Relaxed surfaces of SnSb3Ti4Rh4 (P-43m)

Miller indices refer to the conventional cell with roughly a = 6.1 Å. A slab's termination, or an adsorbate's site, needn't be the most stable one. Unless it was free, the lattice is the bulk crystal's, which may come from another functional.

A (100) slab (8 Rh, 6 Sb, 2 Sn and 8 Ti atoms), relaxed in RPBE with the first 17 atoms held:
24
Lattice="6.1922 0 0 0 6.1922 0 0 0 27.0843" pbc="T T F"
Rh 4.635 4.635 6.416
Sb 2.912 0.18 7.505
Sb 0.18 2.912 7.505
Ti 3.234 3.234 7.776
Ti 6.051 6.051 7.8
Rh 4.629 1.563 9.166
Rh 1.563 4.629 9.166
Sn 0 0 10.729
Ti 3.096 0 10.729
Ti 0 3.096 10.729
Sb 3.096 3.096 10.729
Rh 1.563 1.563 12.292
Rh 4.629 4.629 12.292
Ti 0 0 13.825
Sb 3.096 0 13.825
Sb 0 3.096 13.825
Ti 3.096 3.096 13.825
Rh 4.628 1.562 15.383
Rh 1.562 4.628 15.383
Ti 2.922 0.169 16.77
Ti 0.169 2.922 16.77
Sb 3.308 3.308 17.071
Sn 6.018 6.018 17.053
Rh 1.576 1.576 18.187

A (100) slab with OH added as an adsorbate (1 H, 1 O, 8 Rh, 6 Sb, 2 Sn and 8 Ti atoms), relaxed in RPBE with the first 17 atoms held:
26
Lattice="6.1922 0 0 0 6.1922 0 0 0 27.0843" pbc="T T F"
Rh 4.635 4.635 6.416
Sb 2.912 0.18 7.505
Sb 0.18 2.912 7.505
Ti 3.234 3.234 7.776
Ti 6.051 6.051 7.8
Rh 4.629 1.563 9.166
Rh 1.563 4.629 9.166
Sn 0 0 10.729
Ti 3.096 0 10.729
Ti 0 3.096 10.729
Sb 3.096 3.096 10.729
Rh 1.563 1.563 12.292
Rh 4.629 4.629 12.292
Ti 0 0 13.825
Sb 3.096 0 13.825
Sb 0 3.096 13.825
Ti 3.096 3.096 13.825
Rh 4.628 1.569 15.401
Rh 1.534 4.654 15.383
Ti 2.976 0.119 16.779
Ti 0.207 2.938 16.933
Sb 3.277 3.314 16.983
Sn 6.102 6.096 16.97
Rh 1.726 1.46 18.194
O 6.148 3.468 18.718
H 5.3 3.441 19.191

A (100) slab with OH added as an adsorbate (1 H, 1 O, 8 Rh, 6 Sb, 2 Sn and 8 Ti atoms), relaxed in RPBE with the first 17 atoms held:
26
Lattice="6.1922 0 0 0 6.1922 0 0 0 27.0843" pbc="T T F"
Rh 1.578 1.578 6.412
Sb 3.31 3.31 7.528
Sn 6.017 6.017 7.541
Ti 2.923 0.17 7.828
Ti 0.17 2.923 7.828
Rh 4.629 1.563 9.226
Rh 1.563 4.629 9.226
Ti 0 0 10.759
Sb 3.096 0 10.759
Sb 0 3.096 10.759
Ti 3.096 3.096 10.759
Rh 1.563 1.563 12.292
Rh 4.629 4.629 12.292
Sn 0 0 13.855
Ti 3.096 0 13.855
Ti 0 3.096 13.855
Sb 3.096 3.096 13.855
Rh 4.624 1.567 15.437
Rh 1.568 4.621 15.434
Ti 6.122 6.116 16.812
Sb 2.966 0.126 16.993
Sb 0.151 2.959 16.993
Ti 3.279 3.249 16.985
Rh 4.806 4.788 18.198
O 2.995 3.005 18.833
H 3.221 2.185 19.301

A (311) slab (16 Rh, 12 Sb, 4 Sn and 16 Ti atoms), relaxed in RPBE with the first 16 atoms held:
48
Lattice="8.757 0 0 4.3785 14.5219 0 0 0 21.7236" pbc="T T F"
Sb 2.189 5.941 10.151
Sb 6.568 5.941 10.151
Sb 4.379 13.202 10.151
Sn 8.757 13.202 10.151
Rh 4.379 1.345 10.622
Rh 8.757 1.308 10.64
Rh 6.589 8.575 10.604
Rh 10.925 8.575 10.604
Ti 4.379 3.961 11.084
Ti 8.757 3.961 11.084
Ti 6.568 11.221 11.084
Ti 10.946 11.221 11.084
Sb 2.189 1.98 12.018
Sb 6.568 1.98 12.018
Sn 4.379 9.241 12.018
Sb 8.757 9.241 12.018
Sb 4.379 2.098 7.932
Sn 8.757 2.074 7.904
Sb 6.565 9.337 7.914
Sb 10.949 9.337 7.914
Rh 4.379 4.812 8.905
Rh 8.757 4.819 8.908
Rh 6.549 12.063 8.89
Rh 10.965 12.063 8.89
Ti 2.19 0.477 9.237
Ti 6.567 0.477 9.237
Ti 8.757 7.746 9.25
Ti 2.172 3.206 9.308
Ti 6.585 3.206 9.308
Ti 4.379 7.74 9.269
Ti 4.379 10.451 9.336
Ti 8.757 10.47 9.31
Rh 2.205 4.635 12.378
Rh 6.552 4.635 12.378
Rh 4.379 11.912 12.383
Rh 8.757 11.88 12.413
Ti 4.379 14.418 12.946
Ti 8.757 14.405 12.925
Ti 2.203 7.175 12.955
Ti 6.554 7.175 12.955
Sn 8.757 5.217 13.841
Sb 4.379 5.153 13.924
Sb 6.564 12.411 13.892
Sb 10.95 12.411 13.892
Rh 2.193 0.479 14.139
Rh 6.564 0.479 14.139
Rh 4.379 7.74 14.177
Rh 8.757 7.795 14.158

A (311) slab (16 Rh, 12 Sb, 4 Sn and 16 Ti atoms), relaxed in RPBE with the first 24 atoms held:
48
Lattice="8.757 0 0 4.3785 14.5219 0 0 0 21.7236" pbc="T T F"
Sb 4.379 2.098 6.682
Sn 8.757 2.074 6.654
Sb 6.565 9.337 6.664
Sb 10.949 9.337 6.664
Rh 6.549 12.063 7.64
Rh 10.965 12.063 7.64
Rh 4.379 4.812 7.655
Rh 8.757 4.819 7.658
Ti 2.19 0.477 7.987
Ti 6.567 0.477 7.987
Ti 4.379 7.74 8.019
Ti 8.757 7.746 8
Ti 2.172 3.206 8.058
Ti 6.585 3.206 8.058
Ti 4.379 10.451 8.086
Ti 8.757 10.47 8.06
Sb 2.189 5.941 8.901
Sb 6.568 5.941 8.901
Sb 4.379 13.202 8.901
Sn 8.757 13.202 8.901
Rh 4.379 1.345 9.372
Rh 8.757 1.308 9.39
Rh 6.589 8.575 9.354
Rh 10.925 8.575 9.354
Ti 4.379 3.935 9.945
Ti 8.757 3.911 9.94
Ti 6.573 11.194 9.952
Ti 10.941 11.194 9.952
Sb 2.191 1.945 10.835
Sb 6.566 1.945 10.835
Sn 4.379 9.193 10.845
Sb 8.757 9.206 10.822
Rh 2.202 4.615 11.154
Rh 6.555 4.615 11.154
Rh 4.379 11.887 11.16
Rh 8.757 11.863 11.197
Ti 2.202 7.143 11.734
Ti 6.555 7.143 11.734
Ti 4.379 14.389 11.722
Ti 8.757 14.378 11.705
Sn 8.757 5.195 12.647
Sb 4.379 5.116 12.733
Sb 6.562 12.383 12.708
Sb 10.952 12.383 12.708
Rh 2.185 0.442 12.942
Rh 6.573 0.442 12.942
Rh 4.379 7.691 12.988
Rh 8.757 7.763 12.954

A (311) slab (16 Rh, 12 Sb, 4 Sn and 16 Ti atoms), relaxed in RPBE with the first 24 atoms held:
48
Lattice="8.757 0 0 4.3785 14.5219 0 0 0 21.7236" pbc="T T F"
Rh 2.193 0.479 6.335
Rh 6.564 0.479 6.335
Rh 4.379 7.74 6.296
Rh 8.757 7.795 6.316
Sb 4.379 5.153 6.55
Sn 8.757 5.217 6.632
Sb 6.564 12.411 6.581
Sb 10.95 12.411 6.581
Ti 2.203 7.175 7.519
Ti 6.554 7.175 7.519
Ti 4.379 14.418 7.527
Ti 8.757 14.405 7.548
Rh 2.205 4.635 8.096
Rh 6.552 4.635 8.096
Rh 4.379 11.912 8.091
Rh 8.757 11.88 8.06
Sb 2.189 1.98 8.456
Sb 6.568 1.98 8.456
Sn 4.379 9.241 8.456
Sb 8.757 9.241 8.456
Ti 4.379 3.961 9.39
Ti 8.757 3.961 9.39
Ti 6.568 11.221 9.39
Ti 10.946 11.221 9.39
Rh 4.379 1.339 9.934
Rh 8.757 1.331 9.909
Rh 6.588 8.598 9.956
Rh 10.926 8.598 9.956
Sb 2.186 5.962 10.455
Sb 6.571 5.962 10.455
Sb 4.379 13.228 10.455
Sn 8.757 13.212 10.451
Ti 2.168 3.207 11.183
Ti 6.59 3.207 11.183
Ti 4.379 7.756 11.247
Ti 4.379 10.458 11.155
Ti 8.757 10.469 11.181
Ti 2.193 0.49 11.275
Ti 6.564 0.49 11.275
Ti 8.757 7.766 11.276
Rh 4.379 4.799 11.595
Rh 8.757 4.802 11.598
Rh 6.546 12.051 11.616
Rh 10.968 12.051 11.616
Sb 4.379 2.129 12.595
Sn 8.757 2.098 12.628
Sb 6.563 9.37 12.622
Sb 10.951 9.37 12.622

A (311) slab with OH added as an adsorbate (1 H, 1 O, 16 Rh, 12 Sb, 4 Sn and 16 Ti atoms), relaxed in RPBE with the first 24 atoms held:
50
Lattice="8.757 0 0 4.3785 14.5219 0 0 0 21.7236" pbc="T T F"
Sb 4.379 2.098 6.682
Sn 8.757 2.074 6.654
Sb 6.565 9.337 6.664
Sb 10.949 9.337 6.664
Rh 6.549 12.063 7.64
Rh 10.965 12.063 7.64
Rh 4.379 4.812 7.655
Rh 8.757 4.819 7.658
Ti 2.19 0.477 7.987
Ti 6.567 0.477 7.987
Ti 4.379 7.74 8.019
Ti 8.757 7.746 8
Ti 2.172 3.206 8.058
Ti 6.585 3.206 8.058
Ti 4.379 10.451 8.086
Ti 8.757 10.47 8.06
Sb 2.189 5.941 8.901
Sb 6.568 5.941 8.901
Sb 4.379 13.202 8.901
Sn 8.757 13.202 8.901
Rh 4.379 1.345 9.372
Rh 8.757 1.308 9.39
Rh 6.589 8.575 9.354
Rh 10.925 8.575 9.354
Ti 4.378 3.922 9.946
Ti 8.756 3.896 9.942
Ti 6.555 11.198 9.955
Ti 10.957 11.197 9.955
Sb 2.192 1.916 10.833
Sb 6.565 1.917 10.834
Sb 8.752 9.169 10.815
Sn 4.374 9.222 10.857
Rh 2.201 4.595 11.143
Rh 6.551 4.601 11.146
Rh 8.757 11.791 11.155
Rh 4.378 11.939 11.201
Ti 2.196 7.138 11.727
Ti 6.523 7.131 11.726
Ti 8.757 14.406 11.69
Ti 4.378 14.431 11.914
Sn 8.752 5.18 12.642
Sb 4.371 5.1 12.73
Sb 6.623 12.395 12.679
Sb 10.891 12.396 12.679
Rh 2.437 0.447 12.958
Rh 6.319 0.447 12.958
Rh 4.505 7.678 12.978
Rh 8.94 7.744 12.955
O 8.759 0.584 13.746
H 4.378 14.447 14.46

A (311) slab with OH added as an adsorbate (1 H, 1 O, 16 Rh, 12 Sb, 4 Sn and 16 Ti atoms), relaxed in RPBE with the first 24 atoms held:
50
Lattice="8.757 0 0 4.3785 14.5219 0 0 0 21.7236" pbc="T T F"
Rh 2.193 0.479 6.335
Rh 6.564 0.479 6.335
Rh 4.379 7.74 6.296
Rh 8.757 7.795 6.316
Sb 4.379 5.153 6.55
Sn 8.757 5.217 6.632
Sb 6.564 12.411 6.581
Sb 10.95 12.411 6.581
Ti 2.203 7.175 7.519
Ti 6.554 7.175 7.519
Ti 4.379 14.418 7.527
Ti 8.757 14.405 7.548
Rh 2.205 4.635 8.096
Rh 6.552 4.635 8.096
Rh 4.379 11.912 8.091
Rh 8.757 11.88 8.06
Sb 2.189 1.98 8.456
Sb 6.568 1.98 8.456
Sn 4.379 9.241 8.456
Sb 8.757 9.241 8.456
Ti 4.379 3.961 9.39
Ti 8.757 3.961 9.39
Ti 6.568 11.221 9.39
Ti 10.946 11.221 9.39
Rh 4.378 1.348 9.931
Rh 8.757 1.342 9.909
Rh 6.575 8.619 9.984
Rh 10.942 8.618 9.986
Sb 2.174 5.992 10.418
Sb 6.576 5.991 10.419
Sn 8.758 13.219 10.437
Sb 4.38 13.254 10.438
Ti 4.382 10.505 11.121
Ti 8.753 10.458 11.15
Ti 2.129 3.24 11.186
Ti 6.623 3.238 11.185
Ti 2.197 0.504 11.271
Ti 6.559 0.509 11.272
Ti 4.375 7.788 11.268
Rh 4.376 4.842 11.565
Rh 8.76 4.761 11.621
Ti 8.741 7.616 11.642
Rh 6.549 12.103 11.599
Rh 10.97 12.112 11.592
Sn 8.756 2.032 12.646
Sb 4.377 2.182 12.572
Sb 6.533 9.473 12.626
Sb 10.977 9.496 12.623
O 8.794 6.835 13.34
H 8.093 6.857 14.011
